Relaxed structures from a DFT study of the Si-terminated fluorite NiSi2(111) / 8 C atoms per nm² / Si-terminated fluorite NiSi2(111) junction

They can include metastable forms and reference structures, such as a clean host or a free molecule. Learned potentials proposed many of the starting structures, and made any amorphous part.

The stack (C5Ni39Si78), relaxed in r2SCAN under constraints:
122
Lattice="6.5966 0 0 -3.2983 9.5214 0 0 0 40" pbc="T T F"
Si 2.199 0 6.5
Si 5.497 1.904 6.5
Si 2.199 3.809 6.5
Si -1.099 5.713 6.5
Si 2.199 7.617 6.5
Ni 0 0 7.277
Ni 3.298 1.904 7.277
Ni 0 3.809 7.277
Ni 3.298 5.713 7.277
Ni 0 7.617 7.277
Si 4.398 0 8.055
Si 1.099 1.904 8.055
Si 4.398 3.809 8.055
Si 1.099 5.713 8.055
Si -2.199 7.617 8.055
Si 0 0 9.61
Si 3.298 1.904 9.61
Si 0 3.809 9.61
Si 3.298 5.713 9.61
Si 0 7.617 9.61
Ni 4.398 0 10.387
Ni 1.099 1.904 10.387
Ni 4.398 3.809 10.387
Ni 1.099 5.713 10.387
Ni -2.199 7.617 10.387
Si 2.199 0 11.165
Si 5.497 1.904 11.165
Si 2.199 3.809 11.165
Si -1.099 5.713 11.165
Si 2.199 7.617 11.165
Si 4.353 0.001 12.687
Si 1.089 1.897 12.739
Si 4.418 3.794 12.738
Si 1.097 5.718 12.739
Si -2.185 7.631 12.726
Ni 5.459 1.849 13.437
Ni 2.188 7.687 13.42
Ni 2.226 3.779 13.513
Ni -1.063 5.73 13.509
Ni -1.114 9.512 13.538
Si 3.277 5.728 14.057
Si -0.019 3.759 14.232
Si 0.014 0.01 14.37
Si 3.3 1.854 14.383
Si 0.057 7.637 14.358
Si 5.404 1.806 15.791
Si 2.299 7.753 15.817
Si 2.158 3.612 15.908
Si -1.353 6.15 15.899
C 3.336 6.192 15.867
Si -1.105 9.413 15.985
Ni -0.061 3.538 16.417
Ni 0.018 0.091 16.695
Ni 3.307 1.766 16.692
Ni 0.209 7.655 16.669
C 2.819 5.175 16.883
C -1.357 4.918 17.328
Si 1.173 1.898 17.522
Si 4.488 0.021 17.566
Si 1.214 5.892 17.707
C -0.12 4.635 17.94
C 3.937 4.976 17.862
Si 3.439 1.982 19.044
Si -3.152 9.497 19.034
Si 0.064 7.701 19.07
Si 3.508 5.774 19.465
Si 0.085 3.885 19.572
Ni 4.535 0.04 19.91
Ni 1.224 1.951 19.906
Ni 1.312 5.871 20.103
Ni -2.04 7.715 20.066
Ni 4.473 3.786 20.186
Si 2.361 0.099 20.681
Si 5.626 1.884 20.694
Si 2.304 3.866 20.776
Si -0.956 5.804 20.809
Si 2.355 7.765 20.773
Si 4.538 0.081 22.262
Si 1.24 1.968 22.261
Si -2.055 7.73 22.334
Si 4.521 3.878 22.409
Si 1.256 5.836 22.373
Ni 2.362 0.103 23.079
Ni 5.652 1.965 23.079
Ni 2.305 3.889 23.118
Ni -0.965 5.806 23.125
Ni 2.351 7.738 23.135
Si 0.166 0.097 23.881
Si 3.446 1.992 23.873
Si 0.127 3.883 23.879
Si 3.428 5.806 23.872
Si 0.143 7.72 23.878
Si 2.343 0.091 25.432
Si 5.641 1.995 25.432
Si 2.343 3.9 25.432
Si -0.956 5.804 25.432
Si 2.343 7.708 25.432
Ni 0.144 0.091 26.21
Ni 3.442 1.995 26.21
Ni 0.144 3.9 26.21
Ni 3.442 5.804 26.21
Ni 0.144 7.708 26.21
Si 4.542 0.091 26.987
Si 1.243 1.995 26.987
Si 4.542 3.9 26.987
Si 1.243 5.804 26.987
Si -2.055 7.708 26.987
Si 0.144 0.091 28.542
Si 3.442 1.995 28.542
Si 0.144 3.9 28.542
Si 3.442 5.804 28.542
Si 0.144 7.708 28.542
Ni 4.542 0.091 29.319
Ni 1.243 1.995 29.319
Ni 4.542 3.9 29.319
Ni 1.243 5.804 29.319
Ni -2.055 7.708 29.319
Si 2.343 0.091 30.097
Si 5.641 1.995 30.097
Si 2.343 3.9 30.097
Si -0.956 5.804 30.097
Si 2.343 7.708 30.097

The stack (C5Ni43Si86), relaxed in r2SCAN under constraints:
134
Lattice="6.5966 0 0 -3.2983 9.5214 0 0 0 40" pbc="T T F"
Si 2.199 0 6.5
Si 5.497 1.904 6.5
Si 2.199 3.809 6.5
Si -1.099 5.713 6.5
Si 2.199 7.617 6.5
Ni 0 0 7.277
Ni 3.298 1.904 7.277
Ni 0 3.809 7.277
Ni 3.298 5.713 7.277
Ni 0 7.617 7.277
Si 4.398 0 8.055
Si 1.099 1.904 8.055
Si 4.398 3.809 8.055
Si 1.099 5.713 8.055
Si -2.199 7.617 8.055
Si 0 0 9.61
Si 3.298 1.904 9.61
Si 0 3.809 9.61
Si 3.298 5.713 9.61
Si 0 7.617 9.61
Ni 4.398 0 10.387
Ni 1.099 1.904 10.387
Ni 4.398 3.809 10.387
Ni 1.099 5.713 10.387
Ni -2.199 7.617 10.387
Si 2.199 0 11.165
Si 5.497 1.904 11.165
Si 2.199 3.809 11.165
Si -1.099 5.713 11.165
Si 2.199 7.617 11.165
Si 1.111 1.895 12.731
Si 4.386 3.81 12.713
Si 1.083 5.702 12.713
Si -2.193 7.631 12.72
Si 1.117 9.52 12.726
Ni 2.241 -0.001 13.526
Ni 5.504 1.925 13.488
Ni 2.188 3.805 13.492
Ni -1.125 5.723 13.469
Ni 2.2 7.583 13.478
Si 3.3 9.509 14.199
Si 3.314 1.924 14.306
Si -0.012 3.841 14.274
Si 3.297 5.694 14.299
Si 0.011 7.586 14.293
Si 5.49 1.925 15.847
Si 2.186 3.813 15.832
Si -1.122 5.724 15.816
Si 2.201 7.582 15.832
Si -1.046 9.51 15.906
Ni 3.293 9.497 16.427
Ni 3.324 1.967 16.632
Ni -0.025 3.883 16.564
Ni 3.298 5.657 16.631
Ni 0.033 7.546 16.604
Si 1.06 1.907 17.141
Si 4.422 0.015 17.306
Si -2.238 7.621 17.299
Si 1.142 5.646 17.548
Si 4.488 3.764 17.573
Si 3.345 5.605 18.908
C 1.004 2.24 18.988
Si 0.361 7.471 19.014
Si 2.915 2.327 19.129
Si 0.054 3.853 19.139
C 0.871 9.317 19.188
C 0.598 0.928 19.54
C 1.61 0.01 19.662
C 2.983 0.545 19.735
Si -1.853 7.687 19.689
Ni 4.485 3.792 19.885
Ni 1.29 5.62 19.888
Si 5.597 0.316 20.238
Ni 3.861 6.161 21.027
Si 2.564 4.106 21.249
Si -0.434 6.044 21.424
Si -0.725 2.463 21.56
Si 2.747 0.518 21.704
Si 2.751 8.101 21.714
Ni 1.541 2.386 22.445
Ni 4.853 4.317 22.441
Ni 1.68 6.179 22.413
Ni 4.933 0.527 22.498
Ni -1.625 8.019 22.462
Si 0.549 8.058 23.111
Si 0.552 0.438 23.162
Si 3.766 2.43 23.158
Si 0.489 4.292 23.153
Si 3.83 6.165 23.331
Si 1.599 2.372 24.718
Si 4.9 4.264 24.718
Si 1.61 6.151 24.694
Si -1.672 8.047 24.736
Si 4.919 0.47 24.755
Ni 0.534 0.436 25.524
Ni 3.806 2.365 25.532
Ni 0.495 4.271 25.529
Ni 0.526 8.062 25.503
Ni 3.795 6.16 25.588
Si 2.725 0.451 26.292
Si -0.582 2.348 26.292
Si 2.695 4.253 26.306
Si -0.587 6.169 26.304
Si 2.707 8.075 26.303
Si 0.511 0.45 27.856
Si 3.81 2.355 27.856
Si 0.511 4.259 27.856
Si 3.81 6.163 27.856
Si 0.511 8.068 27.856
Ni 2.71 0.45 28.633
Ni -0.588 2.355 28.633
Ni 2.71 4.259 28.633
Ni -0.588 6.163 28.633
Ni 2.71 8.068 28.633
Si 4.909 0.45 29.411
Si 1.611 2.355 29.411
Si 4.909 4.259 29.411
Si 1.611 6.163 29.411
Si -1.688 8.068 29.411
Si 2.71 0.45 30.966
Si -0.588 2.355 30.966
Si 2.71 4.259 30.966
Si -0.588 6.163 30.966
Si 2.71 8.068 30.966
Ni 4.909 0.45 31.743
Ni 1.611 2.355 31.743
Ni 4.909 4.259 31.743
Ni 1.611 6.163 31.743
Ni -1.688 8.068 31.743
Si 0.511 0.45 32.52
Si 3.81 2.355 32.52
Si 0.511 4.259 32.52
Si 3.81 6.163 32.52
Si 0.511 8.068 32.52

The stack (C5Ni39Si78), relaxed in r2SCAN under constraints:
122
Lattice="6.5966 0 0 -3.2983 9.5214 0 0 0 40" pbc="T T F"
Si 2.199 0 6.5
Si 5.497 1.904 6.5
Si 2.199 3.809 6.5
Si -1.099 5.713 6.5
Si 2.199 7.617 6.5
Ni 0 0 7.277
Ni 3.298 1.904 7.277
Ni 0 3.809 7.277
Ni 3.298 5.713 7.277
Ni 0 7.617 7.277
Si 4.398 0 8.055
Si 1.099 1.904 8.055
Si 4.398 3.809 8.055
Si 1.099 5.713 8.055
Si -2.199 7.617 8.055
Si 0 0 9.61
Si 3.298 1.904 9.61
Si 0 3.809 9.61
Si 3.298 5.713 9.61
Si 0 7.617 9.61
Ni 4.398 0 10.387
Ni 1.099 1.904 10.387
Ni 4.398 3.809 10.387
Ni 1.099 5.713 10.387
Ni -2.199 7.617 10.387
Si 2.199 0 11.165
Si 5.497 1.904 11.165
Si 2.199 3.809 11.165
Si -1.099 5.713 11.165
Si 2.199 7.617 11.165
Si 1.106 1.898 12.731
Si 4.394 3.806 12.713
Si 1.092 5.695 12.72
Si -2.193 7.622 12.711
Si 1.105 9.516 12.719
Ni 2.203 7.589 13.427
Ni 5.483 1.91 13.516
Ni -1.1 5.717 13.457
Ni -1.096 9.509 13.511
Ni 2.217 3.798 13.568
Si -3.293 9.505 14.215
Si 3.308 1.857 14.298
Si -0.005 3.837 14.262
Si 3.326 5.735 14.257
Si 0.016 7.617 14.252
Si 2.27 7.702 15.713
Si -1.071 5.857 15.764
Si 5.527 1.979 15.866
Si 1.971 3.243 15.877
Si 2.272 0.408 16.057
C 3.606 6.303 16.229
Ni 6.513 0.016 16.495
Ni -0.113 4.006 16.579
Ni 0.144 7.612 16.578
C 4.665 3.322 16.853
C 3.317 3.95 16.97
C 3.019 5.385 17.242
Si -2.082 7.808 17.268
Si 1.124 9.513 17.343
Ni 1.036 1.872 17.393
Si 1.081 5.675 17.472
C 3.923 3.123 18.084
Si 3.021 1.605 18.566
Si 0.053 0.135 18.85
Si 0.094 3.771 18.908
Si 0.085 7.599 18.916
Si 3.373 5.714 19.098
Ni -2.143 7.679 19.599
Ni 4.425 0.013 19.668
Ni 1.148 1.931 19.848
Ni 4.482 3.86 19.818
Ni 1.143 5.749 19.809
Si 2.27 7.67 20.442
Si 2.247 0.014 20.501
Si 5.516 1.915 20.515
Si 2.243 3.825 20.534
Si -1.045 5.744 20.483
Si 4.443 0.018 22.01
Si -2.142 7.626 21.986
Si 1.127 1.914 22.084
Si 4.437 3.798 22.077
Si 1.142 5.713 22.078
Ni -1.065 5.733 22.838
Ni 2.262 7.634 22.795
Ni -1.048 9.512 22.831
Ni 5.536 1.891 22.872
Ni 2.231 3.818 22.873
Si 0.055 0.001 23.616
Si 3.336 1.905 23.612
Si 0.029 3.817 23.609
Si 3.341 5.727 23.611
Si 0.062 7.623 23.606
Si 2.245 0.003 25.166
Si 5.543 1.908 25.166
Si 2.245 3.812 25.166
Si -1.053 5.716 25.166
Si 2.245 7.62 25.166
Ni 0.046 0.003 25.944
Ni 3.344 1.908 25.944
Ni 0.046 3.812 25.944
Ni 3.344 5.716 25.944
Ni 0.046 7.62 25.944
Si 4.444 0.003 26.721
Si 1.145 1.908 26.721
Si 4.444 3.812 26.721
Si 1.145 5.716 26.721
Si -2.153 7.62 26.721
Si 0.046 0.003 28.276
Si 3.344 1.908 28.276
Si 0.046 3.812 28.276
Si 3.344 5.716 28.276
Si 0.046 7.62 28.276
Ni 4.444 0.003 29.053
Ni 1.145 1.908 29.053
Ni 4.444 3.812 29.053
Ni 1.145 5.716 29.053
Ni -2.153 7.62 29.053
Si 2.245 0.003 29.831
Si 5.543 1.908 29.831
Si 2.245 3.812 29.831
Si -1.053 5.716 29.831
Si 2.245 7.62 29.831

The stack (C5Ni39Si78), relaxed in r2SCAN under constraints:
122
Lattice="6.5966 0 0 -3.2983 9.5214 0 0 0 40" pbc="T T F"
Si 2.199 0 6.5
Si 5.497 1.904 6.5
Si 2.199 3.809 6.5
Si -1.099 5.713 6.5
Si 2.199 7.617 6.5
Ni 0 0 7.277
Ni 3.298 1.904 7.277
Ni 0 3.809 7.277
Ni 3.298 5.713 7.277
Ni 0 7.617 7.277
Si 4.398 0 8.055
Si 1.099 1.904 8.055
Si 4.398 3.809 8.055
Si 1.099 5.713 8.055
Si -2.199 7.617 8.055
Si 0 0 9.61
Si 3.298 1.904 9.61
Si 0 3.809 9.61
Si 3.298 5.713 9.61
Si 0 7.617 9.61
Ni 4.398 0 10.387
Ni 1.099 1.904 10.387
Ni 4.398 3.809 10.387
Ni 1.099 5.713 10.387
Ni -2.199 7.617 10.387
Si 2.199 0 11.165
Si 5.497 1.904 11.165
Si 2.199 3.809 11.165
Si -1.099 5.713 11.165
Si 2.199 7.617 11.165
Si 4.377 0.035 12.7
Si 1.094 1.899 12.737
Si 4.416 3.785 12.739
Si 1.083 5.709 12.728
Si -2.181 7.624 12.721
Ni 2.189 7.7 13.387
Ni 5.503 1.895 13.496
Ni 2.209 3.764 13.502
Ni -1.066 5.695 13.537
Ni -1.104 9.501 13.508
Si 3.254 5.725 14.008
Si 0.013 0.014 14.331
Si 3.322 1.842 14.343
Si 0.056 7.631 14.311
Si 0.002 3.778 14.409
Si -1.474 6.226 15.814
C 3.205 6.211 15.804
Si 2.216 7.785 15.771
Si 5.49 1.986 15.883
Si 2.051 3.551 15.881
Si -1.14 9.388 15.942
Ni -0.033 0.112 16.629
Ni 3.292 1.705 16.614
Ni 0.131 7.616 16.62
C 2.689 5.163 16.778
C -1.491 5.061 17.242
Si 1.164 1.835 17.468
Si 1.145 9.45 17.504
Si 1.068 5.782 17.58
Ni 4.804 3.156 17.725
C -0.302 4.551 17.743
C 3.786 4.922 17.773
Si 3.417 1.829 19.004
Si -0.015 7.573 19.002
Si -3.194 9.366 18.966
Si 0.003 3.733 19.379
Si 3.425 5.608 19.447
Ni 1.195 1.843 19.811
Ni 1.173 9.42 19.847
Ni 1.202 5.694 19.98
Ni -2.12 7.575 20.012
Ni 4.468 3.647 20.177
Si -1.008 9.472 20.627
Si 5.601 1.726 20.656
Si 2.255 3.726 20.716
Si -1.017 5.666 20.739
Si 2.269 7.6 20.678
Si 1.185 1.826 22.19
Si 1.176 9.444 22.202
Si 1.174 5.666 22.276
Si -2.122 7.573 22.273
Si 4.467 3.722 22.381
Ni 5.601 1.8 23.026
Ni 2.273 7.563 23.049
Ni -1.005 9.475 23.017
Ni 2.242 3.738 23.053
Ni -1.029 5.652 23.066
Si 3.384 1.835 23.813
Si 0.068 3.728 23.822
Si 3.362 5.652 23.81
Si 0.075 7.563 23.813
Si -3.201 9.445 23.818
Si 5.576 1.835 25.37
Si 2.278 3.739 25.37
Si -1.02 5.643 25.37
Si 2.278 7.548 25.37
Si -1.02 9.452 25.37
Ni 3.377 1.835 26.148
Ni 0.079 3.739 26.148
Ni 3.377 5.643 26.148
Ni 0.079 7.548 26.148
Ni -3.219 9.452 26.148
Si 1.179 1.835 26.925
Si 4.477 3.739 26.925
Si 1.179 5.643 26.925
Si -2.12 7.548 26.925
Si 1.179 9.452 26.925
Si 3.377 1.835 28.48
Si 0.079 3.739 28.48
Si 3.377 5.643 28.48
Si 0.079 7.548 28.48
Si -3.219 9.452 28.48
Ni 1.179 1.835 29.257
Ni 4.477 3.739 29.257
Ni 1.179 5.643 29.257
Ni -2.12 7.548 29.257
Ni 1.179 9.452 29.257
Si 5.576 1.835 30.035
Si 2.278 3.739 30.035
Si -1.02 5.643 30.035
Si 2.278 7.548 30.035
Si -1.02 9.452 30.035

The stack (C5Ni38Si76), relaxed in r2SCAN under constraints:
119
Lattice="6.5966 0 0 -3.2983 9.5214 0 0 0 40" pbc="T T F"
Si 2.199 0 6.5
Si 5.497 1.904 6.5
Si 2.199 3.809 6.5
Si -1.099 5.713 6.5
Si 2.199 7.617 6.5
Ni 0 0 7.277
Ni 3.298 1.904 7.277
Ni 0 3.809 7.277
Ni 3.298 5.713 7.277
Ni 0 7.617 7.277
Si 4.398 0 8.055
Si 1.099 1.904 8.055
Si 4.398 3.809 8.055
Si 1.099 5.713 8.055
Si -2.199 7.617 8.055
Si 0 0 9.61
Si 3.298 1.904 9.61
Si 0 3.809 9.61
Si 3.298 5.713 9.61
Si 0 7.617 9.61
Ni 4.398 0 10.387
Ni 1.099 1.904 10.387
Ni 4.398 3.809 10.387
Ni 1.099 5.713 10.387
Ni -2.199 7.617 10.387
Si 2.199 0 11.165
Si 5.497 1.904 11.165
Si 2.199 3.809 11.165
Si -1.099 5.713 11.165
Si 2.199 7.617 11.165
Si 1.104 1.887 12.698
Si 1.091 5.724 12.708
Si 1.106 9.502 12.712
Si 4.391 3.809 12.755
Si -2.165 7.614 12.756
Ni 2.227 0.014 13.46
Ni 5.508 1.869 13.466
Ni 2.152 3.795 13.478
Ni 2.189 7.607 13.467
Ni -1.048 5.731 13.567
Si 3.324 5.714 14.145
Si -0.04 3.8 14.186
Si 3.3 1.918 14.281
Si -3.231 9.45 14.269
Si 0.025 7.684 14.376
Si 5.604 1.744 15.767
Si 2.203 0.289 15.91
Si 1.964 4.053 15.923
Si 2.255 7.476 15.91
C 2.995 5.691 16.006
Si -0.651 5.924 16.221
Ni 3.322 2.309 16.505
C -0.799 3.423 16.502
Ni -3.242 9.409 16.5
Ni 0.095 7.966 16.598
C 4.487 3.833 16.729
C 0.312 4.344 16.835
C 4.209 5.318 16.843
Si 4.497 0.266 17.305
Si 0.518 0.215 18.701
Si 3.915 5.843 18.736
Si 3.806 2.195 18.786
Si 0.567 4.122 18.758
Si 0.556 7.745 18.786
Ni 1.639 2.141 19.549
Ni -1.637 7.813 19.537
Ni 4.9 0.23 19.58
Ni 1.717 5.948 19.624
Ni 4.983 3.984 19.706
Si 2.71 0.218 20.249
Si -0.532 2.099 20.226
Si 2.766 4.04 20.234
Si -0.525 5.908 20.236
Si 2.769 7.862 20.214
Si 4.943 0.228 21.845
Si 1.652 2.123 21.821
Si -1.642 7.845 21.817
Si 4.962 4.022 21.912
Si 1.671 5.947 21.861
Ni 2.747 0.223 22.627
Ni -0.529 2.109 22.638
Ni 2.75 4.02 22.639
Ni -0.54 5.954 22.63
Ni 2.769 7.861 22.623
Si 0.564 0.222 23.396
Si 3.857 2.121 23.382
Si 0.557 4.032 23.379
Si 3.854 5.943 23.376
Si 0.564 7.849 23.383
Si 2.762 0.227 24.945
Si -0.536 2.131 24.945
Si 2.762 4.035 24.945
Si -0.536 5.939 24.945
Si 2.762 7.844 24.945
Ni 0.563 0.227 25.723
Ni 3.861 2.131 25.723
Ni 0.563 4.035 25.723
Ni 3.861 5.939 25.723
Ni 0.563 7.844 25.723
Si 4.961 0.227 26.5
Si 1.663 2.131 26.5
Si 4.961 4.035 26.5
Si 1.663 5.939 26.5
Si -1.636 7.844 26.5
Si 0.563 0.227 28.055
Si 3.861 2.131 28.055
Si 0.563 4.035 28.055
Si 3.861 5.939 28.055
Si 0.563 7.844 28.055
Ni 4.961 0.227 28.832
Ni 1.663 2.131 28.832
Ni 4.961 4.035 28.832
Ni 1.663 5.939 28.832
Ni -1.636 7.844 28.832
Si 2.762 0.227 29.61
Si -0.536 2.131 29.61
Si 2.762 4.035 29.61
Si -0.536 5.939 29.61
Si 2.762 7.844 29.61

The stack (C5Ni39Si78), relaxed in r2SCAN under constraints:
122
Lattice="6.5966 0 0 -3.2983 9.5214 0 0 0 40" pbc="T T F"
Si 2.199 0 6.5
Si 5.497 1.904 6.5
Si 2.199 3.809 6.5
Si -1.099 5.713 6.5
Si 2.199 7.617 6.5
Ni 0 0 7.277
Ni 3.298 1.904 7.277
Ni 0 3.809 7.277
Ni 3.298 5.713 7.277
Ni 0 7.617 7.277
Si 4.398 0 8.055
Si 1.099 1.904 8.055
Si 4.398 3.809 8.055
Si 1.099 5.713 8.055
Si -2.199 7.617 8.055
Si 0 0 9.61
Si 3.298 1.904 9.61
Si 0 3.809 9.61
Si 3.298 5.713 9.61
Si 0 7.617 9.61
Ni 4.398 0 10.387
Ni 1.099 1.904 10.387
Ni 4.398 3.809 10.387
Ni 1.099 5.713 10.387
Ni -2.199 7.617 10.387
Si 2.199 0 11.165
Si 5.497 1.904 11.165
Si 2.199 3.809 11.165
Si -1.099 5.713 11.165
Si 2.199 7.617 11.165
Si 1.068 1.864 12.721
Si 4.385 3.803 12.72
Si 1.105 5.727 12.719
Si -2.192 7.622 12.722
Si 1.099 9.518 12.721
Ni 2.178 3.771 13.455
Ni -1.084 5.73 13.453
Ni 2.211 7.634 13.46
Ni -1.101 9.485 13.532
Ni 5.455 1.905 13.56
Si -0.06 3.85 14.235
Si 3.302 5.698 14.198
Si 0.059 7.619 14.312
Si -3.276 9.519 14.323
Si 3.278 1.779 14.36
Si 2.002 3.414 15.649
Si -1.035 5.973 15.806
Si 2.472 7.734 15.84
Si 5.457 1.959 15.912
Si -1.048 9.382 15.995
C 3.629 6.206 16.056
Ni 0.021 3.959 16.53
Ni 0.024 0.159 16.641
C 3.379 4.029 16.625
Ni 0.33 7.596 16.609
Ni 3.285 1.793 16.815
C 4.599 3.433 16.969
C 3.053 5.368 17.201
Si 1.109 1.896 17.5
Si 1.193 5.687 17.536
Si 1.203 9.465 17.515
C -1.394 4.084 18.136
Si 4.095 5.51 18.764
Si 0.176 3.712 19.039
Si 0.071 7.461 18.951
Si -3.175 9.271 18.96
Si 3.352 1.694 19.139
Ni 1.126 1.756 19.825
Ni 1.199 9.312 19.838
Ni 1.093 5.554 19.896
Ni -2.059 7.426 19.864
Ni 4.476 3.557 19.987
Si 2.307 7.394 20.528
Si 5.586 1.663 20.638
Si 2.304 3.696 20.595
Si -1.019 9.348 20.553
Si -1.001 5.535 20.763
Si 1.18 1.742 22.142
Si 1.208 9.311 22.141
Si 4.497 3.611 22.227
Si 1.197 5.538 22.173
Si -2.109 7.426 22.156
Ni -1.003 9.351 22.92
Ni 5.593 1.693 22.982
Ni 2.288 3.624 22.967
Ni -1.01 5.526 23.033
Ni 2.297 7.431 22.953
Si 3.389 1.711 23.733
Si 0.096 3.61 23.743
Si 3.38 5.53 23.741
Si 0.096 7.446 23.73
Si -3.196 9.325 23.732
Si 5.584 1.714 25.293
Si 2.286 3.618 25.293
Si -1.013 5.522 25.293
Si 2.286 7.426 25.293
Si -1.013 9.331 25.293
Ni 3.385 1.714 26.071
Ni 0.087 3.618 26.071
Ni 3.385 5.522 26.071
Ni 0.087 7.426 26.071
Ni -3.212 9.331 26.071
Si 1.186 1.714 26.848
Si 4.484 3.618 26.848
Si 1.186 5.522 26.848
Si -2.112 7.426 26.848
Si 1.186 9.331 26.848
Si 3.385 1.714 28.403
Si 0.087 3.618 28.403
Si 3.385 5.522 28.403
Si 0.087 7.426 28.403
Si -3.212 9.331 28.403
Ni 1.186 1.714 29.18
Ni 4.484 3.618 29.18
Ni 1.186 5.522 29.18
Ni -2.112 7.426 29.18
Ni 1.186 9.331 29.18
Si 5.584 1.714 29.958
Si 2.286 3.618 29.958
Si -1.013 5.522 29.958
Si 2.286 7.426 29.958
Si -1.013 9.331 29.958

The stack (C5Ni43Si86), relaxed in r2SCAN under constraints:
134
Lattice="6.5966 0 0 -3.2983 9.5214 0 0 0 40" pbc="T T F"
Si 2.199 0 6.5
Si 5.497 1.904 6.5
Si 2.199 3.809 6.5
Si -1.099 5.713 6.5
Si 2.199 7.617 6.5
Ni 0 0 7.277
Ni 3.298 1.904 7.277
Ni 0 3.809 7.277
Ni 3.298 5.713 7.277
Ni 0 7.617 7.277
Si 4.398 0 8.055
Si 1.099 1.904 8.055
Si 4.398 3.809 8.055
Si 1.099 5.713 8.055
Si -2.199 7.617 8.055
Si 0 0 9.61
Si 3.298 1.904 9.61
Si 0 3.809 9.61
Si 3.298 5.713 9.61
Si 0 7.617 9.61
Ni 4.398 0 10.387
Ni 1.099 1.904 10.387
Ni 4.398 3.809 10.387
Ni 1.099 5.713 10.387
Ni -2.199 7.617 10.387
Si 2.199 0 11.165
Si 5.497 1.904 11.165
Si 2.199 3.809 11.165
Si -1.099 5.713 11.165
Si 2.199 7.617 11.165
Si 4.41 0.008 12.724
Si 1.102 1.882 12.732
Si 4.389 3.806 12.718
Si 1.096 5.701 12.712
Si -2.193 7.628 12.729
Ni 5.5 1.928 13.505
Ni 2.181 3.783 13.484
Ni -1.101 5.715 13.457
Ni 2.191 7.606 13.466
Ni -1.064 9.511 13.529
Si 3.301 5.698 14.234
Si 3.298 9.515 14.242
Si 3.308 1.908 14.327
Si -0.01 3.836 14.312
Si 0.012 7.582 14.319
Si 2.186 3.804 15.823
Si -1.1 5.724 15.809
Si 2.197 7.602 15.827
Si 5.491 1.942 15.882
Si -1.052 9.476 15.922
Ni 3.295 5.673 16.464
Ni -3.284 9.51 16.479
Ni -0.008 3.889 16.63
Ni 0.022 7.531 16.647
Ni 3.329 1.939 16.66
Si 1.069 1.921 17.199
Si -2.247 7.558 17.372
Si 1.146 9.48 17.352
Si 4.397 3.959 17.587
Si 1.285 5.662 17.615
Ni 3.471 6.004 18.841
Si 3.043 2.09 18.914
Si -0.115 3.793 19.039
Si 0.245 7.348 19.027
C 0.964 2.162 19.092
C 0.836 9.167 19.246
C 0.555 0.82 19.587
C 2.933 0.419 19.749
C -1.737 9.416 19.685
Ni 4.366 3.614 19.912
Ni 1.145 5.473 19.952
Si -1.989 7.581 19.994
Si 5.541 0.251 20.293
Si 1.868 3.376 20.546
Si 3.265 5.367 20.926
Si -0.423 6.194 21.525
Si -0.822 2.509 21.584
Si 2.741 0.559 21.728
Si 2.772 8.151 21.832
Ni 4.87 4.444 22.396
Ni 1.683 6.275 22.435
Ni 4.91 0.588 22.533
Ni 1.475 2.368 22.47
Ni -1.614 8.067 22.464
Si 0.527 0.467 23.229
Si 3.731 2.521 23.167
Si 0.505 4.338 23.177
Si 0.535 8.129 23.174
Si 3.826 6.231 23.293
Si 1.569 2.417 24.748
Si 4.888 4.318 24.706
Si 1.597 6.189 24.724
Si 4.89 0.532 24.792
Si -1.678 8.103 24.764
Ni 0.509 8.107 25.536
Ni 0.508 0.475 25.563
Ni 3.781 2.425 25.55
Ni 0.471 4.315 25.56
Ni 3.784 6.211 25.583
Si 2.703 0.504 26.322
Si -0.609 2.4 26.322
Si 2.679 4.31 26.329
Si -0.608 6.213 26.331
Si 2.688 8.114 26.333
Si 0.488 0.499 27.882
Si 3.786 2.404 27.882
Si 0.488 4.308 27.882
Si 3.786 6.212 27.882
Si 0.488 8.116 27.882
Ni 2.687 0.499 28.659
Ni -0.611 2.404 28.659
Ni 2.687 4.308 28.659
Ni -0.611 6.212 28.659
Ni 2.687 8.116 28.659
Si 4.886 0.499 29.437
Si 1.587 2.404 29.437
Si 4.886 4.308 29.437
Si 1.587 6.212 29.437
Si -1.711 8.116 29.437
Si 2.687 0.499 30.991
Si -0.611 2.404 30.991
Si 2.687 4.308 30.991
Si -0.611 6.212 30.991
Si 2.687 8.116 30.991
Ni 4.886 0.499 31.769
Ni 1.587 2.404 31.769
Ni 4.886 4.308 31.769
Ni 1.587 6.212 31.769
Ni -1.711 8.116 31.769
Si 0.488 0.499 32.546
Si 3.786 2.404 32.546
Si 0.488 4.308 32.546
Si 3.786 6.212 32.546
Si 0.488 8.116 32.546
